Relaxed structures: I4/mmm RbAgO(100) on I-42d CuGaSe2(103)

2 cells of RbAgO(100) on 2 of CuGaSe2(103), with [001] along [010]; the film is strained by +0.8% and −2.6% in the plane and +0.5% along its normal. The learned potential PET-MAD placed the film on the substrate, for up to three pairs of terminations. DFT then relaxed up to 6 Å on each side of the interface, with the rest of the substrate held and the rest of the film rigid, and the same atoms of each slab alone.

The interface (32 Ag, 32 Cu, 32 Ga, 32 O, 32 Rb and 64 Se atoms), relaxed in r2SCAN+rVV10:
224
Lattice="5.5943 0 0 0 20.0888 0 0 0 60.48" pbc="T T F"
Se 4.053 0.865 7.544
Se 1.255 10.91 7.544
Se 1.378 7.05 8.388
Se 4.175 17.095 8.388
Ga 2.309 9.265 8.635
Ga 5.106 19.309 8.635
Se 1.384 3.21 9.297
Se 4.181 13.255 9.297
Cu 2.961 1.285 9.599
Ga 2.435 5.297 9.552
Cu 0.164 11.33 9.599
Ga 5.233 15.341 9.552
Se 4.207 9.44 10.112
Se 1.41 19.485 10.112
Cu 0.094 7.519 10.383
Cu 2.891 17.563 10.383
Se 4.308 5.599 10.958
Se 1.51 15.644 10.958
Ga 0.019 3.526 11.252
Ga 2.817 13.57 11.252
Se 4.153 1.66 11.667
Se 1.356 11.704 11.667
Ga 2.824 9.808 12.057
Ga 0.027 19.852 12.057
Se 1.391 7.875 12.403
Se 4.189 17.919 12.403
Cu 2.785 5.951 12.792
Cu 5.582 15.996 12.792
Se 1.42 4.018 13.204
Se 4.217 14.062 13.204
Cu 2.797 2.091 13.589
Cu 0 12.135 13.589
Se 1.399 0.182 13.985
Se 4.196 10.226 13.985
Ga 0 8.282 14.357
Ga 2.797 18.326 14.357
Se 4.174 6.355 14.742
Se 1.377 16.399 14.742
Ga 0 4.428 15.126
Ga 2.797 14.472 15.126
Se 4.196 2.483 15.498
Se 1.399 12.527 15.498
Cu 0 0.574 15.895
Cu 2.797 10.618 15.895
Se 1.42 8.691 16.279
Se 4.217 18.736 16.279
Cu 2.797 6.765 16.663
Cu 0 16.809 16.663
Se 1.399 4.856 17.059
Se 4.196 14.9 17.059
Ga 2.797 2.911 17.432
Ga 0 12.955 17.432
Se 1.377 0.984 17.816
Se 4.174 11.028 17.816
Ga 0 9.101 18.2
Ga 2.797 19.146 18.2
Se 4.196 7.157 18.573
Se 1.399 17.201 18.573
Cu 0 5.248 18.969
Cu 2.797 15.292 18.969
Se 4.217 3.321 19.353
Se 1.42 13.365 19.353
Cu 0 1.394 19.738
Cu 2.797 11.438 19.738
Se 1.399 9.53 20.134
Se 4.196 19.574 20.134
Ga 2.797 7.585 20.506
Ga 0 17.629 20.506
Se 1.377 5.658 20.891
Se 4.174 15.702 20.891
Ga 2.797 3.731 21.275
Ga 0 13.775 21.275
Se 1.399 1.786 21.647
Se 4.196 11.83 21.647
Cu 0 9.921 22.044
Cu 2.797 19.966 22.044
Se 4.217 7.995 22.428
Se 1.42 18.039 22.428
Cu 0 6.068 22.812
Cu 2.797 16.112 22.812
Se 4.196 4.159 23.208
Se 1.399 14.203 23.208
Ga 0 2.214 23.581
Ga 2.797 12.258 23.581
Se 4.174 0.287 23.965
Se 1.377 10.331 23.965
Ga 2.797 8.405 24.35
Ga 0 18.449 24.35
Se 1.399 6.46 24.722
Se 4.196 16.504 24.722
Cu 2.797 4.551 25.118
Cu 0 14.595 25.118
Se 1.42 2.624 25.503
Se 4.217 12.668 25.503
Cu 2.797 0.697 25.887
Cu 0 10.741 25.887
Se 4.196 8.832 26.283
Se 1.399 18.877 26.283
Ga 0.018 6.885 26.67
Ga 2.811 16.938 26.664
Se 1.363 15.026 27.034
Se 4.17 4.971 27.057
Ga 0.011 3.063 27.419
Ga 2.777 13.102 27.384
Se 1.418 11.131 27.729
Se 4.192 1.117 27.8
Cu 2.776 9.219 28.23
Cu 5.588 19.3 28.222
Se 1.528 7.208 28.543
Se 4.255 17.323 28.574
Cu 0.106 15.409 29.043
Cu 3.054 5.37 29.168
Se 1.424 3.535 29.34
Se 4.183 13.54 29.308
Ga 5.566 11.567 29.61
Ga 2.802 1.575 29.753
Se 4.313 9.562 30.031
Se 1.474 19.625 30.098
Ga 0.168 7.613 30.484
Ga 2.857 17.541 30.523
Cu 2.247 13.838 30.617
Cu 5.136 3.843 30.708
Cu 2.213 9.777 30.927
Se 1.247 15.861 31.087
Cu 5.349 0.542 31.179
Se 4.224 5.948 31.185
Se 1.254 11.897 31.572
Se 3.899 2.156 31.815
O 1.261 8.213 31.852
O 3.87 17.884 31.997
Ag 2.042 6.575 33.08
Rb 4.002 12.52 33.13
Ag 3.643 16.183 33.246
Ag 3.551 19.597 33.216
Ag 1.937 9.672 33.471
Rb 0.724 17.989 33.482
Rb 4.77 8.438 33.746
Rb 5.221 4.606 34.387
O 2.421 5.144 34.546
Rb 0.555 1.333 34.614
Rb 0.803 14.265 34.648
O 3.578 14.761 34.714
O 3.157 10.671 34.792
O 3.282 0.742 34.852
Ag 2.602 6.463 36.067
Ag 3.396 16.275 36.098
Ag 3.246 19.281 36.14
Ag 2.853 9.304 36.25
Rb 3.006 2.959 36.467
Rb 3.175 12.699 36.666
O 0.219 2.843 36.807
O 0.352 12.88 36.846
O 3.182 17.759 37.489
O 2.824 7.792 37.614
Rb 0.066 7.867 37.873
Rb 0.386 17.878 37.865
Ag 0.269 1.359 38.243
Ag 0.269 4.304 38.241
Ag 0.269 11.404 38.243
Ag 0.269 14.348 38.241
O 0.268 5.762 39.684
Rb 3.066 6.024 39.683
Rb 3.067 9.685 39.688
O 0.271 9.946 39.687
O 0.268 15.806 39.684
Rb 3.066 16.069 39.683
Rb 3.067 19.729 39.688
O 0.271 19.99 39.687
Ag 0.269 1.357 41.131
Ag 0.269 4.309 41.132
Ag 0.269 11.401 41.131
Ag 0.269 14.354 41.132
Rb 0.269 7.854 41.556
Rb 0.269 17.898 41.556
O 3.066 7.853 41.829
O 3.066 17.897 41.829
O 0.269 2.833 42.549
O 0.269 12.877 42.549
Rb 3.067 2.833 42.823
Rb 3.067 12.877 42.823
Ag 3.066 9.326 43.25
Ag 3.066 19.37 43.25
Ag 3.066 6.382 43.252
Ag 3.066 16.426 43.252
O 3.065 0.739 44.693
Rb 0.269 1.002 44.692
Rb 0.27 4.663 44.697
O 3.068 4.924 44.695
O 3.065 10.784 44.693
Rb 0.269 11.046 44.692
Rb 0.27 14.707 44.697
O 3.068 14.968 44.695
Ag 3.067 6.379 46.14
Ag 3.066 9.332 46.141
Ag 3.067 16.423 46.14
Ag 3.066 19.376 46.141
Rb 3.067 2.832 46.565
Rb 3.067 12.876 46.565
O 0.268 2.83 46.754
O 0.268 12.874 46.754
O 3.063 7.855 47.576
O 3.063 17.899 47.576
Rb 0.269 7.853 47.914
Rb 0.269 17.897 47.914
Ag 0.265 1.371 48.186
Ag 0.27 4.29 48.184
Ag 0.265 11.416 48.186
Ag 0.27 14.334 48.184
O 0.269 5.717 49.638
O 0.264 9.989 49.642
O 0.269 15.761 49.638
O 0.264 20.034 49.642
Rb 3.066 6.019 49.682
Rb 3.065 9.678 49.695
Rb 3.066 16.063 49.682
Rb 3.065 19.722 49.695
Ag 0.272 1.368 51.103
Ag 0.266 4.305 51.109
Ag 0.272 11.413 51.103
Ag 0.266 14.349 51.109
O 0.274 2.835 52.518
O 0.274 12.879 52.518
Rb 3.069 2.833 52.933
Rb 3.069 12.877 52.933

The strained slab of I4/mmm RbAgO(100) alone (32 Ag, 32 O and 32 Rb atoms), relaxed in r2SCAN+rVV10:
96
Lattice="5.5943 0 0 0 20.0888 0 0 0 34.56" pbc="T T F"
Rb 0.286 7.867 6.497
Rb 0.269 17.907 6.499
O 3.083 7.863 6.926
O 3.066 17.905 6.926
Ag 3.084 6.418 8.361
Ag 3.081 9.307 8.363
Ag 3.075 16.46 8.362
Ag 3.07 19.35 8.363
O 3.075 0.69 9.816
Rb 0.278 0.97 9.845
Rb 0.287 4.701 9.841
O 3.084 4.988 9.814
O 3.079 10.735 9.818
Rb 0.282 11.013 9.847
Rb 0.284 14.743 9.841
O 3.083 15.032 9.816
Ag 3.083 6.411 11.274
Ag 3.08 9.31 11.277
Ag 3.082 16.456 11.275
Ag 3.077 19.355 11.276
Rb 3.08 2.839 11.542
Rb 3.081 12.883 11.544
O 0.282 2.836 11.906
O 0.283 12.88 11.906
O 3.081 7.86 12.716
O 3.08 17.905 12.716
Rb 0.284 7.858 12.943
Rb 0.283 17.903 12.943
Ag 0.283 1.364 13.345
Ag 0.284 4.309 13.342
Ag 0.283 11.409 13.345
Ag 0.284 14.353 13.342
O 0.282 5.766 14.785
Rb 3.08 6.029 14.784
Rb 3.082 9.69 14.789
O 0.285 9.951 14.788
O 0.282 15.811 14.785
Rb 3.08 16.073 14.784
Rb 3.082 19.734 14.789
O 0.285 19.995 14.788
Ag 0.284 1.362 16.232
Ag 0.283 4.314 16.233
Ag 0.284 11.406 16.232
Ag 0.283 14.359 16.233
Rb 0.284 7.859 16.657
Rb 0.284 17.903 16.657
O 3.081 7.858 16.931
O 3.081 17.902 16.931
O 0.284 2.838 17.651
O 0.284 12.882 17.651
Rb 3.081 2.838 17.925
Rb 3.081 12.882 17.925
Ag 3.08 6.387 18.353
Ag 3.081 9.331 18.351
Ag 3.08 16.431 18.353
Ag 3.081 19.375 18.351
O 3.08 0.744 19.794
Rb 0.283 1.007 19.793
Rb 0.285 4.668 19.798
O 3.082 4.929 19.797
O 3.08 10.789 19.794
Rb 0.283 11.051 19.793
Rb 0.285 14.712 19.798
O 3.082 14.973 19.797
Ag 3.081 6.384 21.241
Ag 3.081 9.336 21.242
Ag 3.081 16.428 21.241
Ag 3.081 19.381 21.242
Rb 3.081 2.837 21.666
Rb 3.081 12.881 21.666
O 0.283 2.835 21.855
O 0.283 12.879 21.855
O 3.078 7.86 22.677
O 3.078 17.904 22.677
Rb 0.283 7.858 23.015
Rb 0.283 17.902 23.015
Ag 0.279 1.376 23.287
Ag 0.285 4.295 23.285
Ag 0.279 11.421 23.287
Ag 0.285 14.339 23.285
O 0.283 5.721 24.739
O 0.279 9.994 24.744
O 0.283 15.766 24.739
O 0.279 20.038 24.744
Rb 3.081 6.024 24.784
Rb 3.08 9.683 24.796
Rb 3.081 16.068 24.784
Rb 3.08 19.727 24.796
Ag 0.286 1.373 26.204
Ag 0.281 4.31 26.211
Ag 0.286 11.418 26.204
Ag 0.281 14.354 26.211
O 0.289 2.84 27.619
O 0.289 12.884 27.619
Rb 3.084 2.838 28.035
Rb 3.084 12.882 28.035

The interface (32 Ag, 32 Cu, 32 Ga, 32 O, 32 Rb and 64 Se atoms), relaxed in r2SCAN+rVV10:
224
Lattice="5.5943 0 0 0 20.0888 0 0 0 60.48" pbc="T T F"
Se 3.852 9.321 7.539
Se 1.055 19.365 7.539
Cu 2.649 0.664 8.249
Se 4.085 5.571 8.178
Cu 5.447 10.708 8.249
Se 1.288 15.615 8.178
Cu 5.125 7.651 8.645
Cu 2.328 17.696 8.645
Ga 5.162 3.937 9.348
Ga 2.365 13.981 9.348
Se 4.246 1.71 9.446
Se 1.448 11.754 9.446
Ga 2.873 9.735 9.65
Ga 0.076 19.779 9.65
Se 1.408 7.808 10.079
Se 4.205 17.852 10.079
Cu 3.032 5.923 10.292
Cu 0.235 15.968 10.292
Se 1.428 4.074 10.85
Se 4.225 14.119 10.85
Cu 2.714 2.082 11.283
Cu 5.512 12.126 11.283
Se 1.384 0.133 11.663
Se 4.181 10.177 11.663
Ga 0.028 8.256 12.009
Ga 2.825 18.3 12.009
Se 4.163 6.341 12.389
Se 1.366 16.385 12.389
Ga 0 4.428 12.794
Ga 2.797 14.472 12.794
Se 4.196 2.483 13.166
Se 1.399 12.527 13.166
Cu 0 0.574 13.562
Cu 2.797 10.618 13.562
Se 1.42 8.691 13.947
Se 4.217 18.736 13.947
Cu 2.797 6.765 14.331
Cu 0 16.809 14.331
Se 1.399 4.856 14.727
Se 4.196 14.9 14.727
Ga 2.797 2.911 15.1
Ga 0 12.955 15.1
Se 1.377 0.984 15.484
Se 4.174 11.028 15.484
Ga 0 9.101 15.868
Ga 2.797 19.146 15.868
Se 4.196 7.157 16.241
Se 1.399 17.201 16.241
Cu 0 5.248 16.637
Cu 2.797 15.292 16.637
Se 4.217 3.321 17.021
Se 1.42 13.365 17.021
Cu 0 1.394 17.405
Cu 2.797 11.438 17.405
Se 1.399 9.53 17.802
Se 4.196 19.574 17.802
Ga 2.797 7.585 18.174
Ga 0 17.629 18.174
Se 1.377 5.658 18.558
Se 4.174 15.702 18.558
Ga 2.797 3.731 18.943
Ga 0 13.775 18.943
Se 1.399 1.786 19.315
Se 4.196 11.83 19.315
Cu 0 9.921 19.711
Cu 2.797 19.966 19.711
Se 4.217 7.995 20.096
Se 1.42 18.039 20.096
Cu 0 6.068 20.48
Cu 2.797 16.112 20.48
Se 4.196 4.159 20.876
Se 1.399 14.203 20.876
Ga 0 2.214 21.249
Ga 2.797 12.258 21.249
Se 4.174 0.287 21.633
Se 1.377 10.331 21.633
Ga 2.797 8.405 22.017
Ga 0 18.449 22.017
Se 1.399 6.46 22.39
Se 4.196 16.504 22.39
Cu 2.797 4.551 22.786
Cu 0 14.595 22.786
Se 1.42 2.624 23.17
Se 4.217 12.668 23.17
Cu 2.797 0.697 23.555
Cu 0 10.741 23.555
Se 4.196 8.832 23.951
Se 1.399 18.877 23.951
Ga 0 6.888 24.323
Ga 2.797 16.932 24.323
Se 4.174 4.961 24.708
Se 1.377 15.005 24.708
Ga 0 3.034 25.092
Ga 2.797 13.078 25.092
Se 4.196 1.089 25.464
Se 1.399 11.133 25.464
Cu 2.797 9.225 25.86
Cu 0 19.269 25.86
Se 1.404 7.312 26.247
Se 4.208 17.359 26.268
Cu 2.764 5.373 26.604
Cu 5.593 15.438 26.626
Se 1.38 3.455 27.029
Se 4.2 13.517 27.035
Ga 2.771 1.484 27.363
Ga 0.003 11.563 27.368
Se 4.142 9.669 27.791
Se 1.351 19.666 27.829
Ga 5.591 7.764 28.179
Ga 2.866 17.789 28.265
Se 4.177 5.797 28.495
Se 1.459 15.813 28.497
Cu 5.474 3.819 28.875
Cu 2.83 13.907 28.989
Se 4.156 1.869 29.321
Se 1.431 11.962 29.297
Cu 2.91 10.05 29.835
Cu 0.151 20.067 29.893
Se 1.339 8.201 30.118
Se 4.219 18.172 30.238
Ga 2.705 6.238 30.339
Ga 0.103 16.251 30.419
Ga 2.236 2.188 30.699
Ga 5.146 12.187 30.74
Se 1.221 4.318 30.802
Se 4.175 14.346 30.934
Se 1.215 0.587 31.948
Se 4.079 10.51 31.87
O 3.377 6.439 32.025
O 0.959 16.451 32.01
Rb 0.226 6.654 32.915
Ag 1.343 14.792 33.228
Ag 3.041 4.805 33.333
Ag 2.925 8.073 33.298
Ag 1.295 18.11 33.265
Rb 4.032 16.555 33.46
Rb 4.297 0.013 34.42
Rb 0.075 2.991 34.481
Rb 4.42 12.887 34.463
O 1.678 13.446 34.707
O 2.842 3.368 34.763
Rb 5.367 9.659 34.836
O 2.518 9.306 34.866
O 1.64 19.361 34.86
Ag 1.823 14.917 36.11
Ag 2.573 4.832 36.161
Ag 2.417 7.776 36.187
Ag 1.814 17.854 36.184
Rb 2.123 11.435 36.575
Rb 2.135 1.329 36.66
O 4.94 1.344 36.809
O 4.915 11.389 36.821
O 2.286 6.289 37.57
O 2.002 16.351 37.553
Rb 5.098 6.343 37.859
Rb 4.785 16.404 37.852
Ag 4.927 2.811 38.236
Ag 4.926 9.911 38.239
Ag 4.927 12.855 38.236
Ag 4.926 19.955 38.239
O 4.925 4.269 39.679
Rb 2.129 4.531 39.678
Rb 2.131 8.192 39.683
O 4.928 8.453 39.682
O 4.925 14.313 39.679
Rb 2.129 14.576 39.678
Rb 2.131 18.236 39.683
O 4.928 18.498 39.682
Ag 4.926 2.817 41.127
Ag 4.927 9.908 41.126
Ag 4.926 12.861 41.127
Ag 4.927 19.953 41.126
Rb 4.927 6.361 41.551
Rb 4.927 16.405 41.551
O 2.129 6.36 41.825
O 2.129 16.404 41.825
O 4.927 1.34 42.544
O 4.927 11.384 42.544
Rb 2.13 1.34 42.819
Rb 2.13 11.385 42.819
Ag 2.129 4.889 43.247
Ag 2.13 7.833 43.245
Ag 2.129 14.933 43.247
Ag 2.13 17.877 43.245
Rb 4.928 3.17 44.692
O 2.131 3.431 44.69
O 2.128 9.291 44.688
Rb 4.926 9.553 44.687
Rb 4.928 13.214 44.692
O 2.131 13.475 44.69
O 2.128 19.335 44.688
Rb 4.926 19.598 44.687
Ag 2.13 4.886 46.135
Ag 2.129 7.839 46.136
Ag 2.13 14.93 46.135
Ag 2.129 17.883 46.136
Rb 2.13 1.339 46.56
Rb 2.13 11.383 46.56
O 4.926 1.337 46.749
O 4.926 11.382 46.749
O 2.126 6.362 47.571
O 2.126 16.406 47.571
Rb 4.926 6.36 47.909
Rb 4.926 16.404 47.909
Ag 4.928 2.797 48.179
Ag 4.922 9.923 48.181
Ag 4.928 12.841 48.179
Ag 4.922 19.967 48.181
O 4.926 4.224 49.633
O 4.922 8.496 49.638
O 4.926 14.268 49.633
O 4.922 18.541 49.638
Rb 2.13 4.526 49.678
Rb 2.128 8.185 49.69
Rb 2.13 14.57 49.678
Rb 2.128 18.229 49.69
Ag 4.924 2.812 51.105
Ag 4.929 9.92 51.098
Ag 4.924 12.857 51.105
Ag 4.929 19.964 51.098
O 4.931 1.342 52.513
O 4.931 11.386 52.513
Rb 2.132 1.34 52.929
Rb 2.132 11.384 52.929
